Relaxed structures from a DFT study of one CO2 molecule in amorphous Si4O5N2

They can include metastable forms, forms that only their symmetry keeps from distorting, and reference structures, such as a clean host or a free molecule. Many lattices were held, and may come from another functional. Learned potentials proposed many of the starting structures, and made any amorphous part.

A cell of the film with one added CO2 (1 C, 20 N, 52 O and 40 Si atoms), relaxed in r2SCAN+rVV10:
113
Lattice="11.5754 -0.0399 0.2041 -0.0436 11.2367 -0.0769 0.205 -0.0752 11.602" pbc="T T T"
N 1.151 5.132 0.277
O 4.816 6.013 0.337
Si 11.486 6.276 0.257
O 3.188 8.758 0.271
O 0.663 7.745 0.385
O 8.953 7.993 0.438
O 8.933 1.243 0.521
Si 10.393 0.539 0.689
O 6.295 0.974 0.989
Si 1.976 8.294 1.224
O 6.076 8.764 1.366
N 10.296 5.96 1.53
Si 2.425 0.084 1.766
Si 4.162 6.006 1.826
Si 1.83 5.391 1.905
Si 9.468 7.471 1.885
O 11.117 3.135 2.016
N 2.666 6.895 1.957
N 1.493 9.799 2
O 3.961 11.07 2.029
N 3.271 4.472 2.179
N 10.982 0.367 2.305
Si 5.311 0.804 2.277
N 1.916 1.641 2.441
O 10.497 8.675 2.408
Si 10.71 4.638 2.603
Si 0.187 1.883 2.667
O 4.663 2.228 2.709
O 5.36 6.613 2.75
Si 6.434 7.854 2.658
Si 11.447 9.976 2.728
N 8.101 7.315 2.898
Si 3.19 2.882 2.954
N 0.616 5.293 3.107
O 6.194 0.113 3.422
O 9.65 4.293 3.809
N 6.512 8.741 4.147
O 11.554 10.09 4.343
N 11.423 2.333 4.509
Si 8.05 8.011 4.487
N 2.74 3.068 4.607
O 9.102 9.21 4.628
Si 6.235 10.347 4.606
Si 0.55 5.824 4.737
O 8.666 1.968 4.794
Si 9.861 3.07 4.878
O 5.602 4.461 4.939
Si 1.122 2.989 5.266
O 10.631 6.485 5.292
C 5.282 5.48 5.416
Si 10.331 9.939 5.36
N 1.365 7.106 5.52
O 4.948 10.433 5.578
O 7.384 11.006 5.554
O 0.699 4.512 5.673
O 8.095 6.973 5.724
O 4.957 6.502 5.878
O 9.988 0.119 6.038
Si 8.545 0.85 5.991
O 4.558 1.706 6.133
Si 3.317 2.717 6.201
O 9.83 3.556 6.437
Si 11.344 7.486 6.391
O 10.726 8.952 6.55
N 1.701 2.277 6.724
Si 4.818 0.286 6.835
O 3.782 3.878 7.243
Si 1.883 7.207 7.154
O 2.602 8.636 7.193
Si 8.003 6.659 7.305
N 8.425 1.541 7.548
O 7.198 5.275 7.56
O 3.459 11.073 7.558
O 2.787 6.117 7.847
N 0.277 7.249 7.808
O 6.016 0.39 7.921
Si 9.561 2.81 7.874
O 7.133 7.867 7.904
O 9.4 6.562 8.116
Si 3.436 9.578 8.143
Si 1.032 2.428 8.299
O 4.957 9.066 8.323
O 10.979 2.308 8.444
O 6.327 2.939 8.438
Si 2.989 4.644 8.435
Si 7.026 1.474 8.538
Si 7.224 4.233 8.808
Si 5.893 7.916 8.914
O 8.791 3.765 8.955
N 1.547 3.899 9.049
Si 10.56 7.187 9.111
O 1.627 1.211 9.225
O 5.04 6.58 9.168
O 2.793 9.627 9.6
O 9.87 8.576 9.668
N 3.682 4.639 10.018
O 7.376 1.244 10.103
O 6.578 4.821 10.173
Si 5.093 5.492 10.388
O 10.997 6.279 10.401
O 6.509 8.093 10.4
Si 2.182 4.086 10.688
Si 1.702 1.249 10.843
Si 3.52 10.016 10.978
O 5.142 10.231 10.993
Si 9.333 9.209 11.075
N 7.87 10.137 11.25
O 2.372 2.635 11.353
Si 7.723 0.598 11.544
O 11.714 1.285 11.482
Si 6.402 9.286 11.46
N 2.635 0.076 11.636
O 10.5 10.204 11.593

A cell of the film with one added CO2 (1 C, 20 N, 52 O and 40 Si atoms), relaxed in r2SCAN+rVV10:
113
Lattice="11.5754 -0.0399 0.2041 -0.0436 11.2367 -0.0769 0.205 -0.0752 11.602" pbc="T T T"
N 1.144 5.134 0.275
O 4.808 6.026 0.337
Si 11.477 6.276 0.259
O 3.178 8.76 0.269
O 0.653 7.746 0.385
O 8.947 7.991 0.443
O 8.932 1.244 0.53
Si 10.392 0.539 0.695
O 6.288 0.974 0.99
Si 1.967 8.294 1.222
O 6.068 8.759 1.371
N 10.291 5.958 1.535
Si 2.419 0.083 1.767
Si 4.154 6.011 1.824
Si 1.825 5.389 1.901
Si 9.46 7.467 1.89
O 11.111 3.132 2.022
N 2.658 6.896 1.956
N 1.486 9.8 2
O 3.955 11.071 2.035
O 7.124 4.061 2.196
N 3.268 4.47 2.173
N 10.979 0.366 2.313
Si 5.306 0.802 2.275
N 1.914 1.643 2.442
O 10.49 8.672 2.413
Si 10.708 4.636 2.604
Si 0.186 1.881 2.671
O 4.663 2.23 2.716
Si 6.424 7.848 2.664
Si 11.442 9.973 2.733
O 5.352 6.608 2.754
N 8.091 7.307 2.903
Si 3.184 2.883 2.952
N 0.615 5.291 3.106
C 6.845 4.151 3.329
O 6.193 0.117 3.423
O 9.657 4.291 3.823
N 6.501 8.738 4.153
O 11.549 10.079 4.35
N 11.434 2.333 4.515
O 6.551 4.239 4.456
Si 8.042 8.009 4.491
N 2.752 3.071 4.607
O 9.09 9.214 4.621
Si 6.234 10.348 4.606
Si 0.55 5.826 4.736
O 8.681 1.967 4.794
Si 9.878 3.067 4.891
Si 1.135 2.993 5.268
O 10.626 6.472 5.296
Si 10.321 9.931 5.363
N 1.354 7.116 5.519
O 4.948 10.431 5.579
O 7.382 11.014 5.551
O 0.709 4.515 5.672
O 8.101 6.979 5.727
O 9.987 0.113 6.043
Si 8.548 0.85 5.995
O 4.568 1.706 6.12
Si 3.329 2.722 6.204
O 9.839 3.555 6.446
Si 11.331 7.477 6.396
O 10.704 8.939 6.553
N 1.709 2.28 6.725
Si 4.821 0.29 6.833
Si 1.877 7.209 7.152
O 2.598 8.638 7.199
O 3.801 3.861 7.258
Si 7.99 6.651 7.301
N 8.426 1.543 7.55
O 7.192 5.271 7.564
O 3.458 11.08 7.553
O 2.809 6.112 7.8
N 0.273 7.243 7.813
O 6.017 0.39 7.921
Si 9.561 2.811 7.882
O 7.111 7.862 7.89
O 9.391 6.571 8.116
Si 3.431 9.587 8.144
Si 1.035 2.435 8.297
O 4.952 9.075 8.327
O 10.982 2.31 8.449
Si 2.998 4.647 8.425
Si 7.028 1.473 8.543
O 6.325 2.934 8.453
Si 7.219 4.234 8.811
Si 5.89 7.925 8.919
O 8.787 3.765 8.96
N 1.549 3.911 9.039
Si 10.55 7.187 9.114
O 1.628 1.219 9.227
O 5.027 6.598 9.179
O 2.788 9.641 9.6
O 9.867 8.578 9.675
N 3.677 4.654 10.015
O 7.383 1.234 10.104
O 6.571 4.83 10.171
Si 5.089 5.5 10.39
O 10.986 6.278 10.404
O 6.521 8.102 10.398
Si 2.178 4.095 10.68
Si 1.701 1.255 10.845
Si 3.517 10.02 10.98
O 5.14 10.228 10.999
Si 9.331 9.209 11.083
O 2.368 2.645 11.349
N 7.87 10.139 11.265
O 11.714 1.283 11.488
Si 6.402 9.287 11.466
N 2.636 0.083 11.639
Si 7.724 0.6 11.552
O 10.5 10.203 11.601

A cell of the film with one added CO2 (1 C, 20 N, 52 O and 40 Si atoms), relaxed in r2SCAN+rVV10:
113
Lattice="11.5754 -0.0399 0.2041 -0.0436 11.2367 -0.0769 0.205 -0.0752 11.602" pbc="T T T"
N 1.147 5.139 0.279
O 4.794 6.047 0.329
Si 11.487 6.288 0.265
O 3.191 8.765 0.278
O 8.49 4.003 0.385
O 0.668 7.759 0.379
O 8.953 7.987 0.447
O 8.928 1.209 0.549
Si 10.397 0.525 0.698
O 6.297 0.985 0.99
C 7.543 4.096 1.061
Si 1.978 8.296 1.229
O 6.079 8.769 1.377
N 10.319 5.986 1.556
Si 2.426 0.087 1.768
O 6.605 4.177 1.753
Si 4.164 6.007 1.831
Si 1.833 5.389 1.905
Si 9.473 7.483 1.9
O 11.127 3.138 2.014
N 2.662 6.895 1.961
N 1.498 9.803 2.008
O 3.964 11.069 2.024
N 3.274 4.468 2.172
N 10.99 0.367 2.313
Si 5.312 0.803 2.28
N 1.92 1.644 2.444
O 10.496 8.691 2.415
Si 10.723 4.642 2.603
Si 0.193 1.887 2.667
O 4.659 2.217 2.733
Si 6.426 7.852 2.67
Si 11.455 9.981 2.741
O 5.344 6.629 2.759
N 8.098 7.315 2.902
Si 3.19 2.884 2.956
N 0.627 5.281 3.116
O 6.199 0.104 3.418
O 9.643 4.286 3.792
N 6.507 8.735 4.162
O 11.556 10.087 4.357
N 11.426 2.341 4.509
Si 8.047 8.006 4.495
N 2.746 3.073 4.61
O 9.098 9.209 4.63
Si 6.237 10.345 4.609
Si 0.555 5.824 4.741
O 8.67 1.967 4.79
Si 9.863 3.071 4.873
Si 1.126 2.996 5.267
O 10.629 6.475 5.294
Si 10.326 9.934 5.368
N 1.357 7.117 5.52
O 4.949 10.431 5.58
O 7.383 11.011 5.556
O 0.704 4.516 5.683
O 8.101 6.975 5.732
O 9.986 0.116 6.044
Si 8.546 0.851 5.992
O 4.562 1.704 6.122
Si 3.317 2.713 6.205
O 9.824 3.564 6.429
Si 11.334 7.479 6.395
O 10.713 8.943 6.558
N 1.698 2.275 6.723
Si 4.82 0.288 6.835
Si 1.877 7.205 7.154
O 2.6 8.633 7.208
O 3.794 3.849 7.262
Si 7.991 6.652 7.307
N 8.42 1.55 7.545
O 7.175 5.279 7.564
O 3.457 11.077 7.555
O 2.807 6.103 7.795
N 0.271 7.236 7.812
O 6.015 0.392 7.925
Si 9.553 2.822 7.869
O 7.12 7.866 7.901
O 9.389 6.558 8.123
Si 3.433 9.585 8.149
Si 1.025 2.434 8.296
O 4.956 9.077 8.327
O 10.972 2.319 8.439
Si 2.989 4.641 8.424
Si 7.028 1.474 8.544
O 6.319 2.934 8.459
Si 7.209 4.238 8.809
O 8.778 3.776 8.945
Si 5.889 7.924 8.919
N 1.54 3.909 9.04
Si 10.552 7.178 9.116
O 1.618 1.218 9.225
O 5.023 6.595 9.164
O 2.794 9.637 9.606
O 9.865 8.57 9.671
N 3.667 4.654 10.014
O 7.39 1.239 10.108
O 6.555 4.829 10.175
Si 5.07 5.511 10.386
O 10.99 6.28 10.411
O 6.504 8.086 10.407
Si 2.168 4.095 10.682
Si 1.695 1.253 10.843
Si 3.522 10.023 10.985
O 5.146 10.232 10.998
Si 9.334 9.2 11.08
N 7.868 10.125 11.25
O 2.359 2.644 11.347
Si 7.725 0.581 11.548
O 11.707 1.277 11.484
Si 6.399 9.279 11.468
N 2.635 0.084 11.638
O 10.504 10.192 11.598

A cell of the film with one added CO2 (1 C, 20 N, 52 O and 40 Si atoms), relaxed in r2SCAN+rVV10:
113
Lattice="11.5754 -0.0399 0.2041 -0.0436 11.2367 -0.0769 0.205 -0.0752 11.602" pbc="T T T"
N 2.438 0.161 0.043
N 1.142 5.125 0.273
O 4.832 6.004 0.333
Si 11.481 6.273 0.255
O 3.193 8.759 0.264
O 0.665 7.741 0.374
O 8.952 7.994 0.44
O 8.938 1.244 0.539
Si 10.398 0.538 0.7
O 6.299 0.982 0.995
Si 1.979 8.291 1.214
O 6.08 8.763 1.349
N 10.298 5.957 1.534
Si 2.431 0.081 1.771
Si 4.166 5.999 1.815
Si 1.83 5.382 1.896
N 2.667 6.881 1.933
Si 9.472 7.47 1.885
O 11.126 3.131 2.021
N 1.492 9.797 1.984
O 3.97 11.077 2.03
N 3.272 4.464 2.172
N 10.987 0.363 2.316
Si 5.316 0.811 2.281
N 1.923 1.638 2.448
O 10.505 8.669 2.406
Si 10.716 4.636 2.605
Si 6.44 7.856 2.643
Si 0.195 1.879 2.673
O 4.672 2.237 2.72
O 5.362 6.618 2.736
Si 11.456 9.969 2.729
N 8.102 7.318 2.891
Si 3.192 2.88 2.956
N 0.623 5.291 3.109
O 6.202 0.134 3.433
O 9.657 4.286 3.811
O 3.516 8.689 4.069
N 6.518 8.753 4.136
O 11.569 10.071 4.347
N 11.435 2.33 4.514
Si 8.054 8.016 4.478
N 2.756 3.065 4.612
O 9.106 9.218 4.607
Si 6.255 10.362 4.608
Si 0.546 5.813 4.742
O 8.68 1.965 4.802
C 3.914 7.879 4.81
Si 9.874 3.067 4.882
Si 1.137 2.982 5.27
O 10.618 6.459 5.29
Si 10.336 9.932 5.355
N 1.339 7.1 5.546
O 4.327 7.063 5.54
O 4.985 10.447 5.605
O 7.408 11.004 5.559
O 0.709 4.504 5.677
O 8.104 6.987 5.716
O 10.009 0.115 6.039
Si 8.567 0.846 6
O 4.578 1.726 6.161
Si 3.329 2.734 6.213
O 9.84 3.555 6.439
Si 11.307 7.465 6.397
O 10.698 8.933 6.547
N 1.715 2.277 6.731
Si 4.831 0.298 6.857
O 3.779 3.911 7.238
Si 1.838 7.209 7.19
O 2.514 8.668 7.216
Si 7.966 6.656 7.288
O 7.177 5.267 7.54
N 8.439 1.535 7.556
O 3.454 11.084 7.551
N 0.229 7.226 7.816
O 6.024 0.382 7.949
Si 9.568 2.812 7.877
O 2.768 6.151 7.895
O 7.077 7.865 7.859
O 9.349 6.571 8.131
Si 3.394 9.594 8.147
Si 1.04 2.432 8.303
O 4.904 9.049 8.306
O 10.987 2.312 8.449
O 6.332 2.93 8.435
Si 2.99 4.66 8.438
Si 7.04 1.472 8.549
Si 7.221 4.234 8.791
O 8.79 3.773 8.945
Si 5.864 7.918 8.898
N 1.55 3.905 9.048
Si 10.517 7.18 9.122
O 1.631 1.215 9.231
O 5.031 6.578 9.175
O 2.772 9.655 9.609
O 9.854 8.582 9.672
N 3.684 4.634 10.021
O 7.393 1.257 10.115
O 6.581 4.819 10.161
Si 5.096 5.483 10.385
O 10.968 6.276 10.409
O 6.509 8.117 10.369
Si 2.182 4.085 10.686
Si 1.704 1.251 10.85
Si 3.52 10.025 10.981
O 5.142 10.241 10.984
Si 9.33 9.214 11.082
N 7.871 10.145 11.255
O 2.371 2.638 11.358
Si 6.402 9.294 11.446
O 11.716 1.282 11.489
Si 7.731 0.604 11.555
O 10.501 10.204 11.6

A cell of the film with one added CO2 (1 C, 20 N, 52 O and 40 Si atoms), relaxed in r2SCAN+rVV10:
113
Lattice="11.5754 -0.0399 0.2041 -0.0436 11.2367 -0.0769 0.205 -0.0752 11.602" pbc="T T T"
N 1.186 5.076 0.234
Si 11.523 6.219 0.216
O 3.224 8.695 0.225
O 4.849 5.938 0.284
O 0.704 7.684 0.353
O 8.985 7.913 0.394
O 8.969 1.136 0.485
O 7.933 3.82 0.64
Si 10.433 0.439 0.657
O 6.324 0.905 0.941
Si 2.02 8.227 1.186
O 6.104 8.679 1.321
N 10.339 5.901 1.499
Si 2.463 0.019 1.724
Si 4.206 5.928 1.78
Si 9.505 7.408 1.848
Si 1.873 5.326 1.855
N 2.714 6.827 1.913
O 11.158 3.069 1.988
N 1.536 9.733 1.962
O 3.999 11.005 1.988
N 3.307 4.397 2.128
Si 5.347 0.74 2.234
N 11.018 0.29 2.276
N 1.952 1.573 2.4
O 10.537 8.608 2.367
Si 0.225 1.811 2.629
Si 10.762 4.58 2.573
Si 6.464 7.769 2.615
O 4.7 2.163 2.678
O 5.406 6.521 2.702
Si 11.492 9.902 2.697
Si 3.222 2.815 2.912
N 8.136 7.255 2.854
N 0.666 5.23 3.064
O 6.233 0.046 3.375
O 9.689 4.229 3.764
N 6.531 8.666 4.104
O 11.597 10.009 4.314
Si 8.083 7.962 4.434
N 11.458 2.265 4.469
O 9.123 9.176 4.548
N 2.775 3.001 4.566
Si 6.262 10.276 4.557
O 8.696 1.9 4.739
Si 0.588 5.764 4.69
Si 9.894 2.999 4.825
Si 1.155 2.929 5.223
O 10.658 6.409 5.232
Si 10.352 9.876 5.309
N 1.381 7.063 5.469
O 4.973 10.364 5.527
O 7.408 10.937 5.509
O 0.738 4.454 5.628
O 8.157 6.947 5.681
Si 8.571 0.781 5.937
O 10.018 0.059 5.987
O 4.59 1.637 6.079
Si 3.342 2.645 6.164
Si 11.352 7.419 6.333
O 9.857 3.492 6.378
O 10.709 8.873 6.499
N 1.721 2.212 6.682
Si 4.844 0.217 6.786
Si 1.889 7.143 7.107
O 3.816 3.788 7.214
Si 8.007 6.59 7.243
O 2.614 8.568 7.171
O 7.181 5.208 7.434
N 8.443 1.472 7.492
O 3.474 11.014 7.498
O 2.812 6.034 7.742
Si 9.572 2.749 7.811
N 0.277 7.173 7.751
O 7.114 7.785 7.836
O 6.039 0.311 7.878
O 9.386 6.485 8.094
Si 3.451 9.526 8.102
Si 1.041 2.369 8.254
O 4.978 9.03 8.277
O 10.987 2.253 8.396
O 6.32 2.85 8.372
Si 3.003 4.575 8.375
Si 7.049 1.4 8.489
Si 7.192 4.174 8.683
O 8.758 3.715 8.844
Si 5.9 7.868 8.87
N 1.557 3.842 8.995
O 4.997 6.571 9.14
Si 10.564 7.122 9.062
O 1.639 1.151 9.181
O 9.876 8.516 9.612
O 2.817 9.582 9.562
N 3.687 4.587 9.961
O 6.567 4.792 10.04
O 7.421 1.181 10.056
Si 5.09 5.448 10.326
O 6.55 8.027 10.344
O 11.034 6.254 10.363
Si 2.193 4.027 10.634
Si 1.731 1.182 10.799
Si 3.556 9.956 10.937
O 5.179 10.159 10.949
Si 9.358 9.13 11.031
O 10.181 3.64 11.114
N 7.899 10.061 11.209
O 2.386 2.577 11.301
Si 6.433 9.207 11.418
Si 7.749 0.518 11.499
O 11.75 1.185 11.454
N 2.68 0.021 11.596
O 10.536 10.108 11.56
C 9.156 3.69 11.668

A cell of the film with one added CO2 (1 C, 20 N, 52 O and 40 Si atoms), relaxed in r2SCAN+rVV10:
113
Lattice="11.5754 -0.0399 0.2041 -0.0436 11.2367 -0.0769 0.205 -0.0752 11.602" pbc="T T T"
N 2.423 0.211 0.067
N 1.13 5.183 0.306
Si 11.46 6.316 0.292
O 3.154 8.807 0.294
O 4.795 6.07 0.367
O 0.633 7.79 0.408
O 8.914 8.012 0.49
O 8.926 1.263 0.567
Si 10.38 0.552 0.746
O 6.283 1.015 1.015
Si 1.948 8.334 1.25
O 6.034 8.793 1.402
N 10.272 5.99 1.563
Si 2.41 0.122 1.799
Si 1.809 5.429 1.93
Si 4.137 6.047 1.857
Si 9.439 7.496 1.935
O 11.115 3.16 2.04
N 2.64 6.936 1.984
N 1.473 9.838 2.038
O 3.948 11.11 2.063
N 3.251 4.511 2.199
Si 5.299 0.845 2.3
N 10.971 0.397 2.364
N 1.907 1.679 2.474
O 10.49 8.684 2.46
Si 10.696 4.663 2.621
Si 0.182 1.916 2.705
O 4.656 2.275 2.729
Si 6.39 7.883 2.696
O 5.33 6.636 2.79
Si 11.429 9.998 2.781
N 8.061 7.353 2.936
Si 3.179 2.923 2.976
N 0.598 5.32 3.132
O 6.179 0.16 3.452
O 9.624 4.304 3.809
N 6.45 8.778 4.186
O 11.518 10.097 4.405
N 11.428 2.378 4.546
Si 8.003 8.075 4.508
N 2.753 3.104 4.634
O 9.022 9.316 4.566
Si 6.202 10.395 4.638
O 8.69 1.976 4.809
Si 0.532 5.851 4.76
Si 9.858 3.104 4.895
Si 1.136 3.031 5.295
O 10.585 6.427 5.33
Si 10.257 9.945 5.376
N 1.29 7.174 5.536
O 4.917 10.498 5.613
O 7.347 11.06 5.593
O 0.732 4.555 5.706
O 8.095 7.069 5.763
Si 8.524 0.889 6.027
O 9.948 0.11 6.125
O 4.577 1.78 6.178
Si 3.327 2.784 6.239
O 9.808 3.633 6.436
Si 11.254 7.463 6.422
O 10.513 8.872 6.53
N 1.714 2.334 6.758
Si 4.812 0.351 6.876
Si 1.835 7.287 7.162
O 2.564 8.712 7.204
O 3.783 3.949 7.274
Si 7.968 6.714 7.33
N 8.389 1.645 7.547
O 7.16 5.332 7.572
O 3.446 11.15 7.596
O 2.78 6.198 7.815
N 0.234 7.292 7.835
Si 9.539 2.899 7.878
O 7.098 7.923 7.931
O 6.012 0.443 7.962
O 9.364 6.597 8.149
O 0.287 10.488 8.055
Si 3.398 9.647 8.163
Si 1.034 2.534 8.32
O 4.921 9.124 8.339
O 10.98 2.418 8.428
Si 2.983 4.738 8.445
O 6.304 2.994 8.5
Si 7.018 1.535 8.576
C 10.859 10.824 8.71
Si 7.198 4.301 8.829
Si 5.862 7.984 8.943
O 8.772 3.843 8.969
N 1.534 4.005 9.064
O 9.899 -0.027 9.249
O 5.005 6.651 9.195
Si 10.529 7.196 9.152
O 1.624 1.336 9.273
O 2.769 9.687 9.627
O 9.855 8.574 9.742
N 3.664 4.717 10.036
O 7.374 1.287 10.137
O 6.565 4.905 10.193
Si 5.076 5.563 10.416
O 10.976 6.284 10.431
O 6.484 8.147 10.428
Si 2.168 4.16 10.705
Si 1.693 1.319 10.889
Si 3.499 10.067 11.005
O 5.122 10.275 11.027
Si 9.306 9.233 11.139
N 7.85 10.168 11.305
O 2.343 2.714 11.392
O 11.701 1.281 11.517
Si 6.376 9.327 11.502
Si 7.717 0.632 11.574
O 10.486 10.194 11.702

A cell of the film with one added CO2 (1 C, 20 N, 52 O and 40 Si atoms), relaxed in r2SCAN+rVV10:
113
Lattice="11.6314 -0.2561 0.1706 -0.2457 10.8403 -0.216 0.1691 -0.2202 11.2723" pbc="T T T"
Si 8.28 3.304 0.13
O 3.545 6.262 0.159
O 6.77 9.887 0.189
N 11.199 9.043 0.441
N 8.304 8.074 0.637
O 5.252 1.037 0.833
O 1.939 8.043 0.847
O 7.946 4.719 0.892
O 10.854 0.738 0.988
O 5.431 4.897 1.018
N 2.622 1.908 1.248
O 8.954 2.379 1.285
Si 9.811 8.459 1.32
Si 2.992 7.005 1.501
Si 0.582 8.627 1.497
Si 7.573 9.447 1.565
O 0.089 3.09 1.836
Si 4.09 1.366 1.921
Si 6.758 4.996 1.935
Si 10.37 1.897 1.971
N 10.82 7.406 2.228
N 9.063 9.707 2.339
Si 1.539 2.593 2.434
O 4.259 7.544 2.397
O 2.092 6.223 2.567
O 6.679 6.456 2.626
O 6.429 9.679 2.671
O 4.537 2.617 2.836
N 1.07 9.516 2.838
O 3.762 0.109 2.938
O 6.81 3.887 3.102
O 2.012 3.844 3.366
Si 5.338 6.91 3.437
N 1.392 1.337 3.585
O 6.616 1.361 3.648
N 10.17 1.367 3.579
Si 2.335 -0.102 3.696
Si 5.849 2.765 3.745
O 11.433 5.158 3.698
Si 1.425 5.295 3.697
Si 10.659 6.595 3.715
Si 9.6 -0.239 3.981
Si 6.714 -0.158 4.152
O 4.68 5.611 4.201
O 9.114 6.367 4.196
Si 0.333 9.387 4.413
Si 11.55 1.097 4.621
O 5.9 7.872 4.6
N 10.737 10.303 4.753
N 7.956 10.554 4.774
N 11.521 7.534 4.9
O 5.225 10.319 4.886
N 1.805 10.094 5.122
O 1.698 5.838 5.231
N 5.419 3.207 5.344
Si 5.376 4.942 5.524
O 6.866 5.563 5.545
Si 8.444 5.811 5.575
O 0.129 2.313 5.727
Si 5.279 8.896 5.663
O 9.113 4.373 5.87
Si 0.765 6.97 5.958
O 3.792 8.448 5.972
O 9.099 1.875 6.379
Si 8.2 0.555 6.493
Si 2.503 9.289 6.47
O 6.731 1.194 6.685
Si 5.425 2.139 6.698
O 8.764 6.823 6.803
O 4.607 5.366 6.882
O 1.49 8.089 6.867
O 4.23 1.08 7.034
O 6.128 9.033 7.011
Si 9.076 3.33 7.087
O 11.294 6.105 7.129
Si 11.553 1.997 7.503
N 8.317 10.477 7.696
O 11.149 0.43 7.828
Si 10.037 6.903 7.808
O 2.925 10.01 7.896
N 10.494 3.273 7.983
O 10.297 8.507 8.015
O 1.318 2.663 8.051
N 5.361 3.095 8.076
O 7.896 3.743 8.146
Si 9.93 10.109 8.244
Si 4.516 4.577 8.304
Si 6.852 9.742 8.279
Si 4.242 0.342 8.516
O 2.974 4.585 8.743
O 3.796 7.418 8.89
Si 6.609 3.538 9.143
O 9.816 5.873 9.081
N 5.89 -0.033 9.177
Si 1.648 3.789 9.184
O 7.37 8.491 9.206
Si 10.497 4.376 9.306
O 0.435 4.819 9.498
N 5.624 4.943 9.584
C 3.782 8.25 9.71
O 10.155 10.297 9.835
N 3.959 1.263 9.954
O 9.636 3.575 10.425
O 1.405 0.32 10.496
Si 5.676 1.121 10.515
N 6.994 2.451 10.471
O 1.858 2.964 10.536
O 3.814 9.085 10.524
Si 2.496 1.511 10.841
Si 7.238 8.171 10.775
Si 11.335 10.345 10.955
Si 5.262 5.69 11.06
O 6.063 7.106 11.06

A cell of the film with one added CO2 (1 C, 20 N, 52 O and 40 Si atoms), relaxed in r2SCAN+rVV10:
113
Lattice="11.6314 -0.2561 0.1706 -0.2457 10.8403 -0.216 0.1691 -0.2202 11.2723" pbc="T T T"
Si 8.227 3.396 0.071
O 3.494 6.393 0.103
O 6.76 9.984 0.126
N 11.185 9.164 0.386
N 8.293 8.172 0.579
O 5.217 1.108 0.789
O 7.885 4.813 0.822
O 2.016 8.308 0.814
O 10.798 0.851 0.903
O 5.37 5.019 0.962
N 2.586 1.989 1.189
O 8.907 2.484 1.233
Si 9.803 8.562 1.256
Si 2.982 7.171 1.441
Si 0.583 8.768 1.434
Si 7.56 9.542 1.506
O 0.054 3.189 1.763
Si 4.054 1.457 1.87
Si 10.33 2.001 1.904
Si 6.705 5.096 1.871
N 10.825 7.509 2.149
N 9.048 9.8 2.288
Si 1.508 2.705 2.361
O 4.251 7.654 2.355
O 2.022 6.404 2.471
O 6.658 6.552 2.571
O 6.41 9.78 2.606
O 4.498 2.713 2.78
N 1.014 9.659 2.79
O 3.724 0.211 2.897
O 6.759 3.988 3.041
O 2.006 3.991 3.23
Si 5.325 7.009 3.388
N 1.366 1.477 3.543
N 10.139 1.471 3.513
O 6.584 1.462 3.585
O 11.405 5.263 3.618
Si 1.4 5.426 3.59
Si 10.634 6.702 3.635
Si 2.292 0.025 3.651
Si 5.809 2.861 3.69
Si 9.572 -0.132 3.925
Si 6.69 -0.057 4.086
O 4.654 5.712 4.148
O 9.091 6.459 4.121
Si 0.291 9.506 4.362
O 5.89 7.971 4.548
Si 11.514 1.219 4.566
N 10.701 10.425 4.711
N 11.482 7.645 4.828
O 5.206 10.421 4.826
N 8.171 -0.182 4.931
O 1.677 5.947 5.13
N 1.765 10.216 5.07
N 5.381 3.297 5.295
Si 5.35 5.037 5.468
O 6.842 5.655 5.483
Si 8.422 5.905 5.505
Si 5.261 8.998 5.603
O 0.084 2.434 5.673
O 9.078 4.463 5.811
Si 0.734 7.066 5.865
O 3.768 8.564 5.897
O 9.059 1.97 6.327
Si 8.162 0.647 6.442
Si 2.477 9.399 6.396
O 6.698 1.292 6.649
Si 5.382 2.223 6.654
O 8.751 6.916 6.729
O 4.58 5.47 6.823
O 1.48 8.178 6.762
O 4.209 1.139 6.996
Si 9.028 3.425 7.032
O 6.106 9.119 6.952
O 11.282 6.196 7.054
Si 11.509 2.098 7.447
Si 10.024 6.996 7.736
O 11.112 0.53 7.767
O 2.869 10.085 7.845
N 8.528 -0.278 7.854
N 10.446 3.368 7.93
O 10.283 8.601 7.934
O 1.278 2.759 7.995
N 5.296 3.188 8.027
O 7.837 3.832 8.086
Si 4.47 4.682 8.244
Si 6.826 9.809 8.229
Si 9.899 10.198 8.175
Si 4.213 0.385 8.473
O 2.914 4.724 8.66
O 3.728 7.572 8.925
O 9.794 5.969 9.01
N 5.854 0.011 9.147
Si 6.551 3.63 9.091
Si 1.613 3.885 9.123
O 7.371 8.565 9.146
C 2.585 7.566 9.195
Si 10.452 4.466 9.253
O 0.385 4.879 9.467
N 5.569 5.043 9.531
O 1.452 7.556 9.457
O 10.121 10.378 9.765
N 3.93 1.309 9.909
O 1.362 0.438 10.423
N 6.941 2.535 10.415
O 9.576 3.672 10.363
Si 5.646 1.186 10.468
O 1.889 3.075 10.47
Si 7.221 8.261 10.717
Si 2.472 1.602 10.781
Si 5.212 5.817 10.998
O 6.042 7.21 11.018
Si 11.544 -0.388 11.1
